Relaxed structures: I41/amd YSi2(001) on R-3m Bi(0001)

8 cells of YSi2(001) on 7 of Bi(0001), with [100] along [10-10]; the film is strained by +0.1% and −0.9% in the plane and +0.7% along its normal. The learned potential PET-MAD placed the film on the substrate, for up to three pairs of terminations. DFT then relaxed up to 6 Å on each side of the interface, with the rest of the substrate held and the rest of the film rigid, and the same atoms of each slab alone.

The interface (42 Bi, 64 Si and 32 Y atoms), relaxed in r2SCAN+rVV10:
138
Lattice="0 7.8353 0 -15.8329 -3.9176 0 0 0 38.4" pbc="T T F"
Bi -11.315 -1.302 6.69
Bi -6.792 -1.302 6.69
Bi -13.577 2.616 6.69
Bi -9.053 2.616 6.69
Bi -4.53 2.616 6.69
Bi -0.006 2.616 6.69
Bi -2.268 6.534 6.69
Bi -13.579 0.007 8.291
Bi -9.055 0.007 8.291
Bi -4.531 0.007 8.291
Bi -0.007 0.007 8.291
Bi -11.317 3.924 8.291
Bi -6.793 3.924 8.291
Bi -2.269 3.924 8.291
Bi -13.574 -2.613 10.837
Bi -11.312 1.305 10.837
Bi -6.788 1.305 10.837
Bi -2.265 1.305 10.837
Bi -9.05 5.223 10.837
Bi -4.527 5.222 10.837
Bi -0.003 5.223 10.837
Bi -4.53 2.605 12.448
Bi -0.004 2.603 12.444
Bi -11.311 -1.314 12.45
Bi -6.786 -1.313 12.462
Bi -13.577 2.602 12.469
Bi -9.056 2.605 12.459
Bi -2.264 6.519 12.47
Bi -13.616 -0.004 14.792
Bi -9.156 -0.016 14.834
Bi -6.7 3.899 14.839
Bi -2.232 3.912 14.795
Bi -4.64 -0.032 14.874
Bi -11.229 3.884 14.874
Bi -0.022 7.788 14.867
Bi -13.556 -2.652 16.507
Bi -11.393 1.269 16.477
Bi -6.891 1.278 16.505
Bi -2.311 1.266 16.509
Bi -8.97 5.197 16.5
Bi -4.457 5.188 16.474
Bi -0.006 5.181 16.462
Si -13.839 3.099 18.641
Si -1.966 7.016 18.643
Si -5.918 -0.777 18.673
Si -13.834 -0.709 18.675
Si -9.873 -0.732 18.683
Si -9.888 3.138 18.666
Si -5.932 3.181 18.676
Si -1.968 3.208 18.672
Y -15.819 -2.726 19.849
Y -11.858 -2.724 19.849
Y -15.818 1.184 19.776
Y -11.854 1.182 19.794
Y -7.897 1.184 19.825
Y -3.946 1.189 19.846
Y -7.907 5.108 19.825
Y -3.951 5.103 19.791
Si -13.841 3.141 20.937
Si -1.97 7.058 20.939
Si -13.838 -0.772 20.97
Si -9.882 -0.775 20.975
Si -5.928 -0.778 20.966
Si -9.879 3.14 20.96
Si -5.921 3.143 20.968
Si -1.961 3.146 20.968
Si -13.84 -2.743 22.25
Si -13.839 1.194 22.259
Si -9.883 1.186 22.266
Si -5.925 1.181 22.262
Si -1.965 1.175 22.251
Si -9.879 5.096 22.262
Si -5.919 5.101 22.265
Si -1.962 5.111 22.259
Y -15.819 -0.778 23.455
Y -11.867 -0.778 23.461
Y -7.903 -0.778 23.466
Y -3.938 -0.776 23.461
Y -15.815 3.142 23.455
Y -11.863 3.142 23.459
Y -7.9 3.14 23.462
Y -3.937 3.14 23.457
Si -13.838 -2.738 24.592
Si -13.838 1.179 24.592
Si -9.88 1.179 24.592
Si -5.922 1.179 24.592
Si -1.964 1.179 24.592
Si -9.88 5.097 24.592
Si -5.922 5.097 24.592
Si -1.964 5.097 24.592
Si -15.818 -2.738 25.845
Si -11.859 -2.738 25.845
Si -15.818 1.179 25.845
Si -11.859 1.179 25.845
Si -7.901 1.179 25.845
Si -3.943 1.179 25.845
Si -7.901 5.097 25.845
Si -3.943 5.097 25.845
Y -13.838 -0.781 26.97
Y -9.88 -0.781 26.97
Y -5.922 -0.781 26.97
Y -13.838 3.137 26.97
Y -9.88 3.137 26.97
Y -5.922 3.137 26.97
Y -1.964 3.137 26.97
Y -1.964 7.055 26.97
Si -15.814 -2.741 28.159
Si -11.856 -2.741 28.159
Si -15.814 1.176 28.159
Si -11.856 1.176 28.159
Si -7.897 1.176 28.159
Si -3.939 1.176 28.159
Si -7.897 5.094 28.159
Si -3.939 5.094 28.159
Si -15.814 -0.782 29.426
Si -11.856 -0.782 29.426
Si -7.898 -0.782 29.426
Si -3.939 -0.782 29.426
Si -15.814 3.135 29.426
Si -11.856 3.135 29.426
Si -7.898 3.135 29.426
Si -3.939 3.135 29.426
Y -13.834 -2.741 30.609
Y -13.834 1.177 30.609
Y -9.876 1.177 30.609
Y -5.917 1.177 30.609
Y -1.959 1.177 30.609
Y -9.876 5.094 30.609
Y -5.917 5.094 30.609
Y -1.959 5.094 30.609
Si -15.814 -0.785 31.716
Si -11.856 -0.785 31.716
Si -7.898 -0.785 31.716
Si -3.94 -0.785 31.716
Si -15.814 3.132 31.716
Si -11.856 3.132 31.716
Si -7.898 3.132 31.716
Si -3.94 3.132 31.716

The strained slab of I41/amd YSi2(001) alone (64 Si and 32 Y atoms), relaxed in r2SCAN+rVV10:
96
Lattice="0 7.8353 0 -15.8329 -3.9176 0 0 0 26.88" pbc="T T F"
Si -13.84 -0.754 6.945
Si -9.881 -0.754 6.945
Si -5.923 -0.754 6.945
Si -13.84 3.163 6.945
Si -9.882 3.163 6.945
Si -5.923 3.163 6.945
Si -1.965 3.163 6.945
Si -1.965 7.081 6.945
Y -15.819 -2.712 8.053
Y -11.861 -2.712 8.053
Y -15.819 1.205 8.053
Y -11.861 1.205 8.053
Y -7.903 1.205 8.052
Y -3.945 1.205 8.052
Y -7.903 5.123 8.052
Y -3.945 5.123 8.052
Si -13.841 -0.753 9.213
Si -9.882 -0.753 9.213
Si -5.924 -0.753 9.213
Si -13.841 3.164 9.213
Si -9.882 3.164 9.213
Si -5.924 3.164 9.213
Si -1.966 3.164 9.213
Si -1.966 7.082 9.213
Si -13.839 -2.712 10.497
Si -13.839 1.206 10.497
Si -9.881 1.206 10.497
Si -5.923 1.206 10.497
Si -1.964 1.206 10.497
Si -9.881 5.123 10.497
Si -5.923 5.123 10.497
Si -1.964 5.123 10.497
Y -15.819 -0.752 11.694
Y -11.861 -0.752 11.694
Y -7.902 -0.752 11.694
Y -3.944 -0.752 11.694
Y -15.819 3.166 11.694
Y -11.861 3.166 11.694
Y -7.902 3.166 11.694
Y -3.944 3.166 11.694
Si -13.84 -2.71 12.808
Si -13.84 1.207 12.808
Si -9.882 1.207 12.808
Si -5.923 1.207 12.808
Si -1.965 1.207 12.808
Si -9.882 5.125 12.808
Si -5.923 5.125 12.808
Si -1.965 5.125 12.808
Si -15.819 -2.71 14.062
Si -11.861 -2.71 14.062
Si -15.819 1.207 14.062
Si -11.861 1.207 14.062
Si -7.903 1.207 14.062
Si -3.944 1.207 14.062
Si -7.903 5.125 14.062
Si -3.944 5.125 14.062
Y -13.84 -0.753 15.187
Y -9.881 -0.753 15.187
Y -5.923 -0.753 15.187
Y -13.84 3.165 15.187
Y -9.881 3.165 15.187
Y -5.923 3.165 15.187
Y -1.965 3.165 15.187
Y -1.965 7.083 15.187
Si -15.816 -2.713 16.375
Si -11.857 -2.713 16.375
Si -15.816 1.204 16.375
Si -11.857 1.204 16.375
Si -7.899 1.204 16.375
Si -3.941 1.204 16.375
Si -7.899 5.122 16.375
Si -3.941 5.122 16.375
Si -15.816 -0.754 17.643
Si -11.857 -0.754 17.643
Si -7.899 -0.754 17.643
Si -3.941 -0.754 17.643
Si -15.816 3.163 17.643
Si -11.857 3.163 17.643
Si -7.899 3.163 17.643
Si -3.941 3.163 17.643
Y -13.835 -2.713 18.826
Y -13.835 1.205 18.826
Y -9.877 1.205 18.826
Y -5.919 1.205 18.826
Y -1.96 1.205 18.826
Y -9.877 5.122 18.826
Y -5.919 5.122 18.826
Y -1.96 5.122 18.826
Si -15.816 -0.757 19.932
Si -11.858 -0.757 19.932
Si -7.899 -0.757 19.932
Si -3.941 -0.757 19.932
Si -15.816 3.16 19.932
Si -11.858 3.16 19.932
Si -7.899 3.16 19.932
Si -3.941 3.16 19.932
